Relaxed surfaces of Bi2Te3 (C2/m)

Miller indices refer to the conventional cell with roughly a = 15.5 Å, b = 4.3 Å, c = 9.7 Å, beta = 94.0°. A slab's termination, or an adsorbate's site, needn't be the most stable one. Unless it was free, the lattice is the bulk crystal's, which may come from another functional.

A (001) slab (4 Bi and 6 Te atoms), relaxed in RPBE:
10
Lattice="4.3222 0 0 -2.1611 7.8714 0 0 0 21.942" pbc="T T F"
Te 0 7.52 6.941
Te 0 3.518 7.148
Bi 0 0.921 8.571
Bi 2.161 4.758 9.002
Te 2.161 2.465 10.873
Te 0 6.195 11.069
Bi 0 3.902 12.94
Bi 2.161 7.739 13.372
Te 2.161 5.142 14.794
Te 2.161 1.14 15.001

A (001) slab with H added as an adsorbate (8 Bi, 1 H and 12 Te atoms), relaxed in RPBE with the first 12 atoms held:
21
Lattice="2.1611 7.8714 0 -8.6443 0 0 0 0 21.942" pbc="T T F"
Te -4.322 7.52 5.691
Te 0 7.52 5.691
Te -4.322 3.518 5.898
Te 0 3.518 5.898
Bi -4.322 0.921 7.321
Bi 0 0.921 7.321
Bi -6.483 4.758 7.752
Bi -2.161 4.758 7.752
Te -6.483 2.465 9.623
Te -2.161 2.465 9.623
Te -4.322 6.195 9.819
Te 0 6.195 9.819
Bi 0.058 3.738 11.653
Bi -4.276 3.857 11.671
Bi -2.121 7.535 12.111
Bi 2.047 7.706 12.056
Te -6.486 4.97 13.497
Te -2.117 4.99 13.566
Te -2.223 1.02 13.776
Te -6.524 0.744 14.067
H -4.35 7.156 14.917

A (001) slab with H added as an adsorbate (8 Bi, 1 H and 12 Te atoms, net moment 1 μB), relaxed in RPBE with the first 12 atoms held:
21
Lattice="2.1611 7.8714 0 -8.6443 0 0 0 0 21.942" pbc="T T F"
Te -4.322 7.52 5.691
Te 0 7.52 5.691
Te -4.322 3.518 5.898
Te 0 3.518 5.898
Bi -4.322 0.921 7.321
Bi 0 0.921 7.321
Bi -6.483 4.758 7.752
Bi -2.161 4.758 7.752
Te -6.483 2.465 9.623
Te -2.161 2.465 9.623
Te -4.322 6.195 9.819
Te 0 6.195 9.819
H 0.195 1.046 11.059
Bi -0.028 3.809 11.625
Bi -4.243 3.861 11.657
Bi -2.178 7.72 12.099
Bi -6.515 7.568 12.313
Te -2.144 5.156 13.531
Te -2.211 1.188 13.725
Te -6.479 4.268 13.738
Te -6.472 0.914 13.99

A (001) slab (8 Bi and 12 Te atoms), relaxed in RPBE with the first 12 atoms held:
20
Lattice="2.1611 7.8714 0 -8.6443 0 0 0 0 21.942" pbc="T T F"
Te -4.322 7.52 5.691
Te 0 7.52 5.691
Te -4.322 3.518 5.898
Te 0 3.518 5.898
Bi -4.322 0.921 7.321
Bi 0 0.921 7.321
Bi -6.483 4.758 7.752
Bi -2.161 4.758 7.752
Te -6.483 2.465 9.623
Te -2.161 2.465 9.623
Te -4.322 6.195 9.819
Te 0 6.195 9.819
Bi -4.324 3.899 11.683
Bi -0.002 3.906 11.693
Bi -6.472 7.721 12.122
Bi -2.148 7.715 12.125
Te -6.482 5.135 13.549
Te -2.163 5.128 13.554
Te -6.456 1.147 13.727
Te -2.136 1.141 13.732
